Relaxed structures: Fm-3m Pd(100) on I4/mcm Cr5B3(001)

4 cells of Pd(100) on 1 of Cr5B3(001), with [01-1] along [100]; the film is strained by −1.9% and −1.9% in the plane and +2.9% along its normal. The learned potential PET-MAD placed the film on the substrate, for up to three pairs of terminations. DFT then relaxed up to 6 Å on each side of the interface, with the rest of the substrate held and the rest of the film rigid, and the same atoms of each slab alone.

The interface (B18Cr30Pd24), relaxed in r2SCAN+rVV10:
72
Lattice="5.4044 0 0 0 5.4044 0 0 0 38.4" pbc="T T F"
B 0.003 0.001 6.573
B 2.703 2.704 6.572
Cr 1.73 0.974 7.174
Cr 4.429 1.729 7.175
Cr 0.973 3.678 7.176
Cr 3.675 4.433 7.175
B 3.327 0.625 8.589
B 0.624 2.077 8.587
B 4.779 3.327 8.587
B 2.077 4.78 8.589
Cr 0 0.001 8.732
Cr 2.701 2.703 8.731
Cr 1.777 0.927 10.083
Cr 4.479 1.778 10.082
Cr 0.924 3.628 10.083
Cr 3.628 4.48 10.082
B 0 0 11.104
B 2.702 2.702 11.104
Cr 3.629 0.926 12.123
Cr 0.926 1.776 12.123
Cr 4.478 3.629 12.123
Cr 1.776 4.478 12.123
Cr 0 0 13.562
B 2.064 0.638 13.562
B 4.766 2.064 13.562
Cr 2.702 2.702 13.562
B 0.638 3.34 13.562
B 3.34 4.766 13.562
Cr 3.629 0.926 15.002
Cr 0.926 1.776 15.002
Cr 4.478 3.629 15.002
Cr 1.776 4.478 15.002
B 0 0 16.027
B 2.702 2.702 16.028
Cr 1.78 0.921 17.047
Cr 4.482 1.779 17.047
Cr 0.922 3.624 17.047
Cr 3.624 4.482 17.047
B 3.323 0.62 18.506
B 0.621 2.08 18.506
Cr 2.702 2.701 18.478
B 4.783 3.323 18.506
B 2.08 4.782 18.506
Cr -0.001 5.403 18.482
Cr 1.73 0.972 19.881
Cr 4.431 1.729 19.88
Cr 0.974 3.672 19.881
Cr 3.672 4.429 19.88
Pd 2.703 2.697 21.691
Pd 5.401 5.401 21.688
Pd 0 2.698 21.93
Pd 2.699 5.399 21.93
Pd 4.044 1.337 23.861
Pd 1.341 1.354 23.862
Pd 4.06 4.04 23.862
Pd 1.357 4.056 23.862
Pd 2.7 2.696 25.878
Pd 5.402 2.696 25.88
Pd 2.7 5.399 25.88
Pd 5.402 5.399 25.878
Pd 1.349 1.345 27.882
Pd 4.051 1.345 27.882
Pd 1.349 4.047 27.882
Pd 4.051 4.047 27.882
Pd 2.695 2.69 29.876
Pd 5.398 2.69 29.876
Pd 2.695 5.392 29.876
Pd 5.398 5.392 29.876
Pd 1.344 1.34 31.859
Pd 4.046 1.34 31.859
Pd 1.344 4.042 31.859
Pd 4.046 4.042 31.859

The strained slab of Fm-3m Pd(100) alone (Pd24), relaxed in r2SCAN+rVV10:
24
Lattice="5.4044 0 0 0 5.4044 0 0 0 23.04" pbc="T T F"
Pd 2.7 2.689 6.551
Pd 5.402 2.691 6.553
Pd 2.697 5.391 6.554
Pd 5.399 5.393 6.551
Pd 1.345 1.338 8.532
Pd 4.047 1.339 8.532
Pd 1.344 4.04 8.531
Pd 4.047 4.041 8.532
Pd 2.695 2.689 10.526
Pd 5.397 2.69 10.524
Pd 2.696 5.391 10.523
Pd 5.398 5.392 10.526
Pd 1.344 1.337 12.512
Pd 4.046 1.337 12.512
Pd 1.344 4.04 12.512
Pd 4.046 4.04 12.512
Pd 2.691 2.683 14.506
Pd 5.393 2.683 14.506
Pd 2.691 5.385 14.506
Pd 5.393 5.385 14.506
Pd 1.339 1.333 16.489
Pd 4.042 1.333 16.489
Pd 1.339 4.035 16.489
Pd 4.042 4.035 16.489

The interface (B18Cr30Pd24), relaxed in r2SCAN+rVV10:
72
Lattice="5.4044 0 0 0 5.4044 0 0 0 38.4" pbc="T T F"
Cr 3.63 0.932 6.758
Cr 0.933 1.769 6.758
Cr 4.473 3.633 6.757
Cr 1.768 4.48 6.756
Cr 0.002 0.001 8.032
Cr 2.704 2.705 8.032
B 2.075 0.63 8.114
B 4.777 2.074 8.11
B 0.629 3.33 8.11
B 3.332 4.778 8.111
Cr 3.632 0.93 9.577
Cr 0.93 1.774 9.576
Cr 4.476 3.632 9.576
Cr 1.774 4.475 9.576
B 0.002 0 10.59
B 2.703 2.703 10.591
Cr 1.776 0.926 11.601
Cr 4.478 1.776 11.601
Cr 0.926 3.629 11.601
Cr 3.629 4.478 11.601
Cr 0 0 13.041
B 3.34 0.638 13.041
B 0.638 2.064 13.041
Cr 2.702 2.702 13.041
B 4.766 3.34 13.041
B 2.064 4.766 13.041
Cr 1.776 0.926 14.48
Cr 4.478 1.776 14.48
Cr 0.926 3.629 14.48
Cr 3.629 4.478 14.48
B 0 0 15.501
B 2.702 2.702 15.501
Cr 3.626 0.924 16.516
Cr 0.924 1.778 16.516
Cr 4.48 3.627 16.516
Cr 1.777 4.48 16.516
Cr 5.404 0 18.025
B 2.059 0.642 17.964
B 4.761 2.06 17.964
Cr 2.702 2.702 18.025
B 0.642 3.344 17.964
B 3.344 4.762 17.964
Cr 3.614 0.912 19.352
Cr 0.912 1.79 19.352
Cr 4.491 3.614 19.352
Cr 1.789 4.492 19.352
B 5.403 0 20.4
B 2.701 2.702 20.4
Pd 1.705 0.994 21.573
Pd 4.407 1.707 21.573
Pd 0.994 3.697 21.573
Pd 3.696 4.409 21.573
Pd 2.7 2.701 23.626
Pd 5.402 5.404 23.626
Pd 5.402 2.702 23.814
Pd 2.7 5.404 23.814
Pd 4.045 1.345 25.734
Pd 1.343 1.356 25.734
Pd 4.056 4.047 25.734
Pd 1.354 4.058 25.734
Pd 2.699 2.701 27.736
Pd 5.401 2.701 27.736
Pd 2.699 5.403 27.736
Pd 5.401 5.403 27.736
Pd 1.344 1.344 29.73
Pd 4.046 1.344 29.73
Pd 1.344 4.046 29.73
Pd 4.046 4.046 29.73
Pd 2.695 2.696 31.713
Pd 5.397 2.696 31.713
Pd 2.695 5.398 31.713
Pd 5.397 5.398 31.713

The interface (B18Cr30Pd24), relaxed in r2SCAN+rVV10:
72
Lattice="5.4044 0 0 0 5.4044 0 0 0 40.32" pbc="T T F"
B 2.702 2.704 7.358
Cr 1.785 0.976 8.071
Cr 4.425 1.786 8.072
Cr 0.975 3.618 8.071
Cr 3.619 4.428 8.071
Cr 0.001 0.001 9.387
B 3.332 0.624 9.44
B 0.626 2.072 9.438
B 4.779 3.333 9.437
B 2.072 4.778 9.439
Cr 2.702 2.703 9.52
Cr 1.77 0.922 10.909
Cr 4.483 1.77 10.908
Cr 0.921 3.636 10.908
Cr 3.636 4.483 10.909
B 0.001 0.001 11.934
B 2.703 2.702 11.919
Cr 3.629 0.926 12.939
Cr 0.926 1.776 12.939
Cr 4.478 3.629 12.939
Cr 1.776 4.478 12.939
Cr 0 0 14.378
B 2.064 0.638 14.378
B 4.766 2.064 14.378
Cr 2.702 2.702 14.378
B 0.638 3.34 14.378
B 3.34 4.766 14.378
Cr 3.629 0.926 15.817
Cr 0.926 1.776 15.817
Cr 4.478 3.629 15.817
Cr 1.776 4.478 15.817
B 0 0 16.842
B 2.702 2.702 16.829
Cr 1.782 0.929 17.857
Cr 4.474 1.782 17.858
Cr 0.929 3.622 17.858
Cr 3.621 4.474 17.857
B 3.345 0.646 19.307
B 0.646 2.058 19.306
B 4.756 3.345 19.306
B 2.058 4.757 19.307
Cr 5.404 5.404 19.292
Cr 2.701 2.702 19.421
Cr 1.785 0.891 20.701
Cr 4.513 1.786 20.701
Cr 0.889 3.617 20.701
Cr 3.618 4.512 20.701
B 2.701 2.701 21.78
Pd 3.676 0.989 22.851
Pd 0.989 1.725 22.851
Pd 4.411 3.677 22.851
Pd 1.724 4.413 22.85
Pd 2.698 2.699 24.93
Pd 5.401 5.4 24.862
Pd 5.4 2.698 25.102
Pd 2.699 5.401 25.101
Pd 1.351 1.339 27.019
Pd 4.057 1.351 27.019
Pd 1.339 4.045 27.019
Pd 4.045 4.057 27.019
Pd 2.697 2.697 29.022
Pd 5.4 2.697 29.022
Pd 2.697 5.4 29.022
Pd 5.4 5.4 29.022
Pd 1.342 1.34 31.016
Pd 4.044 1.34 31.016
Pd 1.342 4.043 31.016
Pd 4.044 4.043 31.016
Pd 2.693 2.692 33
Pd 5.395 2.692 33
Pd 2.693 5.395 33
Pd 5.395 5.395 33
